Relaxed surfaces of MgBaO2 (P3121)

Miller indices refer to the conventional cell with roughly a = 5.9 Å, c = 6.8 Å. A slab's termination, or an adsorbate's site, needn't be the most stable one. Unless it was free, the lattice is the bulk crystal's, which may come from another functional.

A (10-10) slab (18 Ba, 18 Mg and 36 O atoms), relaxed in r2SCAN+rVV10 with the first 32 atoms held:
72
Lattice="8.9352 0 0 1.1906 8.8555 0 0 0 31.0823" pbc="T T F"
O 4.952 3.261 12.327
O 1.079 7.688 12.327
Ba 0.244 1.424 12.994
Mg 3.084 3.285 12.994
Ba 5.307 5.852 12.994
Mg 8.147 7.713 12.994
O 2.859 1.431 13.661
O 7.922 5.859 13.661
O 7.036 0.06 14.51
O 3.164 4.488 14.51
Ba 5.487 2.24 14.752
Ba 1.615 6.668 14.752
Mg 2.801 0.202 15.158
O 8.368 2.76 15.177
Mg 7.864 4.63 15.158
O 4.496 7.187 15.177
O 0.964 0.192 15.905
Mg 8.113 0.94 15.925
O 6.027 4.619 15.905
Mg 4.241 5.368 15.925
Ba 1.863 2.978 16.33
Ba 6.926 7.406 16.33
O 3.817 1.152 16.572
O 8.88 5.58 16.572
O 6.888 1.047 17.422
O 3.015 5.475 17.422
Mg 5.02 1.071 18.088
Ba 7.243 3.638 18.088
Mg 1.148 5.499 18.088
Ba 3.371 8.066 18.088
O 0.923 3.645 18.755
O 5.986 8.072 18.755
Ba 3.01 8.205 8.122
Mg 4.213 1.348 8.389
O 2.515 2.196 8.523
O 5.469 8.286 8.583
O 1.7 6.439 9.412
O 5.471 2.055 9.548
Ba 3.602 4.508 9.701
Ba 7.367 0.276 9.768
Mg 1.15 2.303 9.997
Mg 5.878 6.983 10.045
O 1.155 0.413 10.259
O 6.336 5.13 10.257
O 8.182 2.573 10.749
Mg 6.315 3.262 10.783
O 4.177 6.979 11.025
Mg 2.343 7.468 10.957
Ba 8.851 5.243 11.084
Ba 3.797 0.766 11.369
O 1.987 3.421 11.391
O 7.045 7.941 11.389
O 5.235 2.362 19.548
Ba 8.762 8.799 19.479
O 1.39 6.75 19.584
Ba 3.618 4.456 19.69
O 1.61 0.654 20.212
O 6.702 5.027 20.338
Mg 0.876 2.474 20.499
Mg 6.014 6.919 20.459
Mg 6.362 3.174 21.079
Mg 2.48 7.74 21.056
O 7.939 1.963 21.235
O 4.153 6.718 21.162
Ba 3.952 1.039 21.479
O 7.229 8.176 21.544
O 1.958 3.753 21.629
Ba 8.975 5.595 21.567
Mg 7.598 0.277 22.314
O 5.044 3.123 22.477
O 1.157 7.753 22.455
Ba 3.669 4.906 23.061

A (10-10) slab (9 Ba, 9 Mg and 18 O atoms), relaxed in r2SCAN+rVV10 with the first 16 atoms held:
36
Lattice="5.8822 0 0 0 6.7259 0 0 0 30.6766" pbc="T T F"
O 4.586 5.336 12.347
Ba 1.926 5.605 12.588
O 3.432 1.39 13.014
Mg 1.692 2.242 12.994
O 0.491 0.852 13.741
Mg 4.633 0 13.761
Ba 4.867 3.363 14.167
O 1.645 3.632 14.408
O 3.746 5.874 15.258
Ba 2.03 1.121 15.925
Mg 2.498 4.484 15.925
O 3.746 3.094 16.591
O 1.645 5.336 17.441
Ba 4.867 5.605 17.682
O 0.491 1.39 18.108
Mg 4.633 2.242 18.088
O 0.59 1.634 8.07
Mg 4.694 2.11 8.145
Mg 1.635 0.269 8.797
O 3.372 0.957 8.852
Ba 1.942 3.478 9.172
O 4.474 3.573 9.365
O 0.89 5.828 10.121
Mg 5.397 4.505 10.765
Ba 4.954 1.085 10.893
O 0.802 3.114 11.497
Mg 1.715 0.003 18.867
O 3.451 0.861 18.862
Ba 1.906 3.354 19.255
O 4.588 3.646 19.46
O 0.827 5.938 20.407
Ba 5.039 1.14 21.032
Mg 5.343 4.545 20.992
O 0.81 3.224 21.658
O 4.241 5.64 22.14
Ba 1.955 5.225 22.623

A (11-22) slab (15 Ba, 15 Mg and 30 O atoms), relaxed in r2SCAN+rVV10 with the first 23 atoms held:
60
Lattice="8.9352 0 0 0 10.1882 0 0 0 26.7382" pbc="T T F"
Mg 7.042 5.094 11.317
O 5.174 5.761 11.341
Mg 3.949 7.258 11.448
Ba 8.262 1.758 11.624
O 1.758 2.911 11.842
O 2.162 7.277 12.197
Mg 0.325 8.025 12.186
O 5.026 8.672 12.328
Ba 4.639 3.336 12.362
O 7.267 4.427 13.171
Ba 0.947 5.094 13.178
O 6.309 1.516 13.45
Mg 5.106 0 13.531
O 3.238 0.667 13.555
Mg 2.013 2.164 13.662
Ba 6.326 6.852 13.838
O 8.757 8.005 14.056
O 0.226 2.183 14.41
Mg 7.324 2.93 14.4
O 3.09 3.578 14.542
Ba 2.703 8.43 14.576
Ba 7.946 0 15.392
O 5.331 9.522 15.385
Ba 8.826 3.405 8.027
O 8.503 8.462 8.358
O 1.917 4.519 8.853
Ba 4.401 5.275 8.947
O 1.003 1.615 9.131
Mg 8.827 10.179 9.14
Ba 1.17 7.01 9.387
O 7.014 0.723 9.479
Mg 5.887 2.187 9.461
O 3.795 7.66 9.542
O 6.953 3.777 9.802
Mg 2.223 2.922 9.948
Ba 6.502 8.385 9.946
O 4.108 2.47 9.954
Ba 2.891 10.161 10.904
O 0.404 9.607 11.044
O 8.222 6.624 11.251
O 4.33 6.605 15.546
Mg 3.145 5.118 15.741
O 1.286 5.786 15.785
Ba 4.404 1.741 15.928
Mg 0.04 7.278 15.917
O 6.815 2.971 16.281
O 7.151 7.13 16.457
Mg 5.389 7.994 16.621
Ba 0.776 3.318 16.707
O 1.178 8.738 16.808
O 3.236 4.475 17.649
Mg 1.227 0.194 17.791
O 8.506 1.097 17.791
O 2.557 1.548 17.792
Ba 5.877 5.275 17.774
Mg 6.91 2.044 18.008
Ba 2.448 6.904 18.28
O 4.643 7.475 18.325
Mg 3.622 2.878 18.651
O 5.46 2.775 18.911

A (02-21) slab (30 Ba, 30 Mg and 60 O atoms), relaxed in r2SCAN+rVV10 with the first 34 atoms held:
120
Lattice="11.7643 0 0 -2.9411 14.3841 0 0 0 27.7099" pbc="T T F"
O 3.432 1.828 11.909
O 9.314 1.828 11.909
Mg 1.692 1.038 12.229
Mg 7.574 1.038 12.229
Mg -0.443 5.997 12.664
Mg 5.439 5.997 12.664
Mg 1.692 10.957 13.099
Mg 7.574 10.957 13.099
O 3.432 10.167 13.419
O 9.314 10.167 13.419
O 0.805 4.934 13.78
O 6.687 4.934 13.78
O -1.296 7.331 13.78
O 4.586 7.331 13.78
Ba -1.015 12.421 13.799
Ba 4.867 12.421 13.799
O 0.805 0.771 13.93
O 6.687 0.771 13.93
Ba 4.971 2.852 13.855
Ba 10.853 2.852 13.855
Ba 1.926 7.668 13.911
Ba 7.808 7.668 13.911
O 1.645 12.758 13.93
O 7.527 12.758 13.93
O 0.491 9.922 14.291
O 6.373 9.922 14.291
Mg -1.249 9.132 14.61
Mg 4.633 9.132 14.61
Mg 2.498 14.091 15.046
Mg 8.381 14.091 15.046
Mg 1.692 4.667 15.481
Mg 7.574 4.667 15.481
O 3.432 3.877 15.801
O 9.314 3.877 15.801
Mg 2.309 4.214 8.285
Mg -1.147 9.25 8.647
Mg 4.662 9.15 8.644
O 6.432 8.592 8.823
O 0.651 8.812 8.799
O 1.274 5.533 8.938
Ba 10.252 5.496 8.942
O 9.844 2.941 9.008
O 3.566 3.077 8.974
Ba 7.684 10.917 9.016
Ba 1.842 11.006 8.996
Ba 8.247 1.151 9.058
Ba 2.084 0.831 9.168
Ba 5.205 5.87 9.221
O -1.552 11.017 9.214
O 7.653 5.589 9.25
O 4.368 10.916 9.278
O 0.71 13.379 9.283
O 6.641 13.357 9.257
O 3.544 7.858 9.478
O 9.481 8.075 9.59
Mg 1.634 7.369 9.657
Mg 7.677 7.465 9.824
Mg -0.561 12.256 10.313
Mg 5.319 12.305 10.267
Mg 4.621 2.836 10.675
Mg 10.616 2.831 10.741
O 6.379 2.046 10.965
O 0.6 2.103 11.029
Ba 7.831 4.302 11.435
O 0.765 11.234 11.405
O 6.646 11.231 11.398
O -1.364 13.647 11.385
Ba 1.907 4.416 11.486
O 10.496 4.642 11.544
O 4.621 4.653 11.486
O 0.909 7.042 11.55
O 6.649 7.094 11.527
O 4.553 13.608 11.46
Ba 7.754 13.927 11.528
Ba 1.942 13.957 11.523
Ba -0.822 9.073 11.555
Ba 4.985 9.127 11.553
O 4.621 1.052 16.223
O 10.498 1.065 16.162
Ba 1.908 1.288 16.219
Ba -1.069 6.144 16.165
Ba 4.887 6.151 16.206
O 7.481 6.477 16.231
Ba 2.026 11.001 16.155
Ba 8.012 10.979 16.16
O -2.037 13.044 16.161
O 3.714 12.999 16.176
Ba 7.836 1.402 16.271
O 1.59 6.452 16.337
O 9.593 8.818 16.315
O 3.7 8.897 16.303
O 0.603 3.607 16.687
O 6.38 3.657 16.746
Mg 4.622 2.87 17.031
Mg 10.621 2.873 16.973
Mg 8.254 7.74 17.45
Mg 2.383 7.873 17.393
Mg 4.728 12.625 17.884
Mg -1.307 12.726 18.049
O 6.514 11.965 18.128
O 0.609 12.27 18.221
O 9.585 6.654 18.432
O 3.642 6.785 18.45
O 1.397 9.2 18.412
O 7.658 0.115 18.455
Ba 2.113 4.899 18.534
O 7.296 9.053 18.509
Ba 2.266 14.241 18.502
O 3.573 2.64 18.737
O 9.85 2.735 18.704
Ba 8.24 4.515 18.665
Ba -1.126 9.054 18.72
Ba 4.769 9.22 18.681
O 1.273 0.182 18.765
Ba 10.26 0.191 18.757
O -2.285 11.284 18.908
O 3.477 11.505 18.887
Mg 7.689 10.825 19.07
Mg 1.7 10.958 19.06
Mg 2.295 1.514 19.411

A (0001) slab (12 Ba, 12 Mg and 24 O atoms), relaxed in r2SCAN+rVV10:
48
Lattice="5.8822 0 0 0 10.1882 0 0 0 29.2518" pbc="T T F"
Ba 2.302 0.084 7.801
O 3.302 2.342 8.18
O 0.816 8.483 8.567
Mg 1.899 3.039 9.191
Mg 5.02 8.214 9.313
O 3.7 9.512 9.761
Ba 4.808 1.814 10.135
O 0.956 4.408 10.052
Ba 1.994 6.833 10.119
O 1.49 1.453 10.272
O 4.64 6.764 10.503
Mg 5.418 5.132 11.213
Mg 2.389 10.151 11.151
O 4.488 3.636 12.093
O 1.622 8.65 12.111
Ba 1.814 3.335 12.432
O 3.632 0.717 12.548
Ba 4.803 8.487 12.503
O 0.732 5.725 12.728
Mg 4.514 2.191 13.467
Mg 1.635 7.246 13.485
O 0.347 2.18 14.384
O 3.357 7.26 14.387
Ba 1.952 0.007 14.616
Ba 4.893 5.087 14.635
O 3.288 2.914 14.868
O 0.416 8.022 14.865
Mg 1.573 2.903 15.785
Mg 4.576 8.036 15.767
O 3.673 9.557 16.524
O 0.691 4.377 16.704
Ba 1.862 6.795 16.749
Ba 4.755 1.76 16.82
O 4.563 6.632 17.14
O 1.547 1.458 17.158
Mg 2.477 10.15 18.038
Mg 5.33 5.132 18.101
O 1.699 8.518 18.748
O 4.431 3.641 18.98
Ba 1.867 3.28 19.116
Ba 4.935 8.449 19.133
O 3.897 0.686 19.2
O 0.759 5.77 19.491
Mg 2.079 7.068 19.939
Mg 4.84 2.055 20.061
O 3.757 6.8 20.685
O 0.361 2.752 21.072
Ba 5.243 5.011 21.451

A (11-22) slab (30 Ba, 30 Mg and 60 O atoms), relaxed in r2SCAN+rVV10 with the first 42 atoms held:
120
Lattice="10.1882 0 0 0 17.8704 0 0 0 26.9038" pbc="T T F"
Mg 7.258 4.986 11.448
Mg 7.258 13.921 11.448
Ba 1.758 0.673 11.624
Ba 1.758 9.608 11.624
O 2.911 7.178 11.842
O 2.911 16.113 11.842
O 7.277 6.773 12.197
Mg 8.025 8.61 12.186
O 7.277 15.708 12.197
Mg 8.025 17.545 12.186
O 8.672 3.909 12.328
O 8.672 12.844 12.328
Ba 3.336 4.297 12.362
Ba 3.336 13.232 12.362
O 4.427 1.669 13.171
Ba 5.094 7.989 13.178
O 4.427 10.604 13.171
Ba 5.094 16.924 13.178
O 1.516 2.626 13.45
O 1.516 11.562 13.45
Mg 0 3.829 13.531
Mg 0 12.765 13.531
O 0.667 5.697 13.555
O 0.667 14.632 13.555
Mg 2.164 6.922 13.662
Mg 2.164 15.857 13.662
Ba 6.852 2.609 13.838
Ba 6.852 11.544 13.838
O 8.005 0.179 14.056
O 8.005 9.114 14.056
Mg 2.93 1.611 14.4
O 2.183 8.709 14.41
Mg 2.93 10.546 14.4
O 2.183 17.644 14.41
O 3.578 5.845 14.542
O 3.578 14.781 14.542
Ba 8.43 6.233 14.576
Ba 8.43 15.168 14.576
Ba 0 0.99 15.392
O 9.522 3.605 15.385
Ba 0 9.925 15.392
O 9.522 12.54 15.385
Ba 3.407 0.076 8.022
O 8.438 0.405 8.368
Ba 5.29 4.355 8.919
O 4.505 15.897 8.878
Ba 5.171 13.423 8.994
Mg 10.171 0.105 9.131
O 1.604 16.871 9.125
O 4.8 6.631 9.188
O 1.423 7.588 9.242
Mg 0.295 9.023 9.171
O 0.497 10.908 9.196
Mg 2.036 11.978 9.406
Ba 7.005 16.659 9.391
O 0.71 1.915 9.454
Mg 2.191 3.023 9.464
Ba 6.893 7.647 9.453
O 7.645 13.98 9.547
O 7.691 5.189 9.552
O 3.771 1.92 9.799
Ba 8.408 2.425 9.947
Mg 3.013 6.725 9.889
O 2.283 13.786 9.926
O 2.457 4.788 9.982
Mg 2.883 15.633 9.95
O 3.517 11.094 10.186
Ba 8.401 11.419 10.207
Ba 0.075 6.017 10.793
O 9.39 8.739 10.77
Ba 10.181 15.008 10.901
O 9.601 17.481 11.042
O 6.644 0.711 11.248
O 6.613 9.662 11.206
Mg 5.117 1.874 11.28
Mg 5.064 10.834 11.311
O 5.738 3.746 11.379
O 5.731 12.717 11.367
O 6.621 13.526 15.493
O 6.602 4.603 15.691
Mg 5.125 14.705 15.711
Mg 5.066 5.774 15.784
O 5.801 7.607 15.801
O 5.866 16.541 15.752
Mg 7.265 8.879 15.941
Ba 1.758 13.532 15.948
Mg 7.329 17.781 15.933
Ba 1.706 4.417 16.066
O 2.888 2.091 16.256
O 2.958 11.065 16.282
O 7.121 10.713 16.441
Mg 7.992 3.56 16.56
Mg 7.982 12.478 16.617
O 7.431 1.678 16.721
Ba 3.308 8.19 16.711
Ba 3.499 17.154 16.812
O 8.692 7.713 16.85
O 8.738 16.704 16.893
O 4.496 14.568 17.609
O 4.506 5.713 17.736
Ba 5.008 2.825 17.753
O 1.578 6.522 17.792
Mg 0.168 7.773 17.807
O 1.011 9.453 17.78
Ba 5.244 11.985 17.766
O 1.589 15.424 17.823
Mg 0.226 16.715 17.818
Mg 2.001 11.019 17.996
O 0.6 0.726 18.059
Ba 6.968 6.256 18.201
Mg 2.281 1.752 18.251
O 7.429 13.222 18.312
Ba 6.839 15.417 18.311
O 7.922 4.001 18.448
O 3.976 0.821 18.641
O 2.423 3.603 18.691
Mg 2.842 5.399 18.655
Mg 2.9 14.318 18.659
O 2.725 12.477 18.89
Ba 8.669 1.762 18.962

A (10-10) slab (9 Ba, 9 Mg and 18 O atoms), relaxed in r2SCAN+rVV10:
36
Lattice="5.8822 0 0 0 6.7259 0 0 0 30.3544" pbc="T T F"
O 3.262 1.058 8.44
Ba 1.947 2.994 8.381
Mg 2.608 6.062 8.638
O 3.729 4.537 8.961
O 0.884 5.743 9.363
Ba 5.075 0.962 10.123
Mg 5.347 4.543 10.051
O 0.675 3.024 10.661
O 4.784 5.375 11.718
Ba 1.941 5.593 11.871
O 3.424 1.372 12.249
Mg 1.685 2.249 12.201
O 0.503 0.9 13.025
Mg 4.655 0.033 13.079
Ba 4.869 3.363 13.395
O 1.673 3.665 13.607
O 3.731 5.894 14.543
Ba 2.026 1.121 15.177
Mg 2.5 4.484 15.177
O 3.731 3.074 15.811
O 1.673 5.303 16.747
Ba 4.869 5.604 16.959
O 0.503 1.342 17.329
Mg 4.655 2.208 17.275
O 3.424 0.87 18.105
Mg 1.685 6.719 18.153
Ba 1.941 3.375 18.484
O 4.784 3.593 18.636
O 0.675 5.944 19.694
Ba 5.075 1.28 20.231
Mg 5.347 4.424 20.303
O 0.884 3.225 20.991
O 3.729 4.431 21.393
Mg 2.608 2.906 21.716
O 3.262 1.184 21.914
Ba 1.947 5.974 21.973

A (01-11) slab (18 Ba, 18 Mg and 36 O atoms), relaxed in r2SCAN+rVV10 with the first 26 atoms held:
72
Lattice="8.9352 0 0 3.8723 11.1088 0 0 0 27.9825" pbc="T T F"
Ba 5.984 5.108 11.961
Ba 7.92 10.663 11.961
O 3.554 4.138 12.621
O 5.49 9.692 12.621
Mg 7.205 1.926 13.009
Mg 9.141 7.481 13.009
O 9.072 1.324 13.297
Ba 9.608 3.955 13.267
O 11.009 6.879 13.297
Ba 11.544 9.509 13.267
O 6.002 0.503 13.539
O 7.938 6.057 13.539
Mg 3.298 5.548 13.991
Mg 5.235 11.103 13.991
O 6.98 3.277 14.444
O 8.916 8.831 14.444
O 3.149 0.275 14.686
Ba 4.365 2.668 14.716
O 5.085 5.829 14.686
Ba 6.301 8.222 14.716
Mg 6.922 5.139 14.974
Mg 8.858 10.694 14.974
O 2.222 4.602 15.362
O 4.158 10.157 15.362
Ba 7.92 1.319 16.022
Ba 9.856 6.873 16.022
Ba 3.755 9.033 8.067
O 10.569 8.037 8.647
O 8.269 2.252 8.746
Ba 7.979 7.848 9.022
Mg 3.338 0.154 9.126
Mg 5.432 5.667 9.101
Ba 5.92 2.155 9.234
O 7.294 5.441 9.33
O 5.939 9.9 9.278
O 9.008 10.718 9.292
O 4.336 4.297 9.672
Mg 8.429 3.898 9.79
O 4.86 7.332 9.815
Mg 10.283 9.449 9.989
O 3.123 1.495 10.435
Ba 0.483 1.114 10.601
Ba 2.371 6.396 10.582
O 12.097 9.76 10.564
O 10.141 4.093 10.695
Mg 3.062 3.389 10.83
Mg 5.001 9.049 10.821
O 9.184 8.411 11.287
O 7.254 2.977 11.352
O 5.58 0.385 16.672
O 7.485 5.949 16.653
Mg 2.153 3.714 17.168
Mg 4.143 9.341 17.151
O 4.055 3.127 17.295
Ba 2.703 0.32 17.378
Ba 4.61 5.658 17.394
O 6.023 8.759 17.395
O 0.881 2.321 17.599
Mg 7.295 7.42 17.979
O 3.237 7.867 18.14
Mg 5.212 1.873 18.22
O 10.595 5.176 18.351
O 9.08 7.845 18.553
O 3.971 10.619 18.664
O 7.082 2.152 18.763
Ba 8.083 4.551 18.789
Mg 8.799 1.358 18.87
Mg 10.696 6.94 18.876
Ba 10.002 10.211 18.887
O 4.261 0.512 19.268
O 6.22 6.478 19.316
Ba 5.166 8.58 19.891

A (01-11) slab (18 Ba, 18 Mg and 36 O atoms), relaxed in r2SCAN+rVV10:
72
Lattice="5.8822 0 0 0 16.8746 0 0 0 27.9825" pbc="T T F"
Ba 2.121 0.613 8.052
O 3.693 15.789 8.639
O 1.056 7.121 8.743
Ba 1.911 4.988 9.085
Ba 4.761 13.282 9.135
Mg 4.757 3.17 9.158
Mg 1.709 11.697 9.171
O 1.409 13.563 9.155
O 0.531 2.317 9.266
O 4.493 5.002 9.428
O 3.422 11.145 9.601
Mg 5.383 6.713 9.823
O 3.36 2.138 9.903
Mg 2.394 15.01 9.93
O 0.49 10.964 10.41
Ba 1.924 8.616 10.497
O 1.575 16.668 10.536
Ba 4.842 0.066 10.645
O 4.568 8.214 10.72
Mg 1.65 1.778 10.813
Mg 4.641 10.194 10.788
O 0.795 5.841 11.315
O 3.694 14.376 11.291
Ba 5.01 4.114 12.063
Ba 2.075 12.318 12.085
O 0.855 2.01 12.576
O 3.817 10.423 12.613
Mg 1.721 6.176 12.973
Mg 4.642 14.575 12.975
Ba 4.908 7.845 13.227
O 1.689 8.118 13.319
Ba 1.943 16.188 13.254
O 4.616 16.564 13.29
O 3.431 5.484 13.577
O 0.503 14.004 13.59
Mg 5.482 1.288 13.991
Mg 2.556 9.726 13.991
O 0.503 5.448 14.392
O 3.431 13.968 14.406
O 4.616 2.887 14.692
Ba 1.943 3.264 14.728
O 1.689 11.333 14.664
Ba 4.908 11.606 14.755
Mg 4.642 4.877 15.008
Mg 1.721 13.276 15.009
O 0.855 0.567 15.406
O 3.817 9.028 15.369
Ba 2.075 7.133 15.898
Ba 5.01 15.338 15.919
O 3.694 5.076 16.692
O 0.795 13.61 16.667
Mg 1.65 0.799 17.169
Mg 4.641 9.258 17.194
Ba 4.842 2.511 17.337
O 4.568 11.237 17.262
O 1.575 2.783 17.447
Ba 1.924 10.835 17.485
O 0.49 8.487 17.573
O 3.36 0.439 18.079
Mg 2.394 4.441 18.052
Mg 5.383 12.739 18.159
O 3.422 8.307 18.382
O 4.493 14.45 18.555
O 0.531 0.259 18.716
O 1.409 5.888 18.828
Ba 4.761 6.17 18.847
Mg 1.709 7.754 18.812
Mg 4.757 16.281 18.825
Ba 1.911 14.463 18.897
O 1.056 12.33 19.239
O 3.693 3.662 19.344
Ba 2.121 1.964 19.93

A (10-12) slab (36 Ba, 36 Mg and 72 O atoms), relaxed in r2SCAN+rVV10 with the first 52 atoms held:
144
Lattice="11.7643 0 0 0 12.2081 0 0 0 32.6392" pbc="T T F"
Ba 2.03 4.323 13.513
Ba 7.912 4.323 13.513
Mg 5.439 10.427 13.513
Mg 11.322 10.427 13.513
Mg 1.692 1.26 14.192
Mg 7.574 1.26 14.192
O 0.805 11.749 14.306
O 6.687 11.749 14.306
Ba 4.867 7.025 14.416
Ba 10.749 7.025 14.416
O 1.645 6.972 14.773
O 7.527 6.972 14.773
O 3.432 1.746 14.892
O 9.314 1.746 14.892
O 0.491 2.649 14.94
O 6.373 2.649 14.94
O 4.586 9.631 15.06
O 10.469 9.631 15.06
Ba 1.926 9.578 15.417
Ba 7.808 9.578 15.417
O 3.746 4.854 15.527
O 9.628 4.854 15.527
Mg 4.633 3.135 15.641
Mg 10.515 3.135 15.641
Ba 4.971 0.072 16.32
Ba 10.853 0.072 16.32
Mg 2.498 6.176 16.32
Mg 8.381 6.176 16.32
Mg 4.633 9.217 16.999
Mg 10.515 9.217 16.999
O 3.746 7.498 17.112
O 9.628 7.498 17.112
Ba 1.926 2.774 17.222
Ba 7.808 2.774 17.222
O 4.586 2.721 17.58
O 10.469 2.721 17.58
O 0.491 9.702 17.699
O 6.373 9.702 17.699
O 3.432 10.606 17.747
O 9.314 10.606 17.747
O 1.645 5.38 17.866
O 7.527 5.38 17.866
Ba 4.867 5.326 18.224
Ba 10.749 5.326 18.224
O 0.805 0.603 18.334
O 6.687 0.603 18.334
Mg 1.692 11.092 18.447
Mg 7.574 11.092 18.447
Mg 5.439 1.925 19.126
Mg 11.322 1.925 19.126
Ba 2.03 8.029 19.126
Ba 7.912 8.029 19.126
Mg 4.597 7.244 8.342
Ba 1.871 0.567 8.374
O 2.757 7.819 8.547
O 6.289 8.116 8.656
Mg 1.959 9.532 8.737
Mg 7.349 9.727 8.836
Ba 5.24 3.225 8.911
Ba 10.575 3.384 8.875
O 1.346 2.978 9.21
O 0.428 10.705 9.178
O 7.597 3.53 9.306
O 4.765 5.622 9.314
O 3.22 10.781 9.304
O 10.786 5.843 9.523
O 9.116 9.961 9.512
O 6.342 11.066 9.685
Ba 1.748 5.696 9.753
Ba 7.747 6.03 9.766
O 3.819 1.321 9.879
Mg 10.414 11.453 9.85
O 9.827 1.133 9.976
Mg 4.652 11.791 10.066
Ba 10.806 8.472 10.605
Mg 8.4 2.4 10.677
Mg 2.496 2.531 10.726
Ba 4.815 8.842 10.845
Mg 4.631 5.552 11.312
Mg 10.539 5.463 11.43
O 9.693 3.729 11.514
O 3.711 3.854 11.472
Ba 1.833 11.255 11.671
Ba 7.89 11.29 11.657
O 10.583 11.156 11.872
O 6.372 6.018 12.041
O 4.46 11.259 12.038
O 0.509 5.964 12.145
O 3.437 6.936 12.074
O 9.298 6.882 12.104
O 7.502 1.696 12.248
O 1.712 1.644 12.256
Ba 10.782 1.573 12.539
Ba 4.85 1.64 12.656
O 0.822 9.089 12.723
O 6.644 9.097 12.725
Mg 1.702 7.374 12.827
Mg 7.561 7.392 12.822
Mg 1.702 4.978 19.812
Mg 7.561 4.96 19.817
O 0.822 3.263 19.916
O 6.644 3.255 19.915
Ba 4.85 10.712 19.984
Ba 10.782 10.779 20.1
O 1.712 10.708 20.383
O 7.502 10.656 20.391
O 9.298 5.47 20.536
O 0.509 6.388 20.494
O 4.46 1.093 20.601
O 3.437 5.416 20.565
O 6.372 6.334 20.598
O 10.583 1.196 20.767
Ba 1.833 1.097 20.968
Ba 7.89 1.062 20.982
O 9.693 8.623 21.125
Mg 10.539 6.889 21.21
O 3.711 8.498 21.167
Mg 4.631 6.8 21.327
Ba 4.815 3.509 21.794
Mg 2.496 9.821 21.913
Ba 10.806 3.88 22.034
Mg 8.4 9.952 21.962
Mg 4.652 0.561 22.573
O 9.827 11.218 22.663
Mg 10.414 0.899 22.789
O 3.819 11.031 22.76
Ba 7.747 6.322 22.874
Ba 1.748 6.656 22.886
O 6.342 1.286 22.954
O 9.116 2.39 23.127
O 10.786 6.508 23.116
O 3.22 1.571 23.335
O 4.765 6.73 23.326
O 7.597 8.822 23.333
O 1.346 9.374 23.429
O 0.428 1.647 23.461
Ba 5.24 9.127 23.729
Mg 7.349 2.625 23.803
Ba 10.575 8.968 23.764
Mg 1.959 2.82 23.903
O 6.289 4.236 23.984
O 2.757 4.533 24.092
Mg 4.597 5.107 24.298
Ba 1.871 11.785 24.265
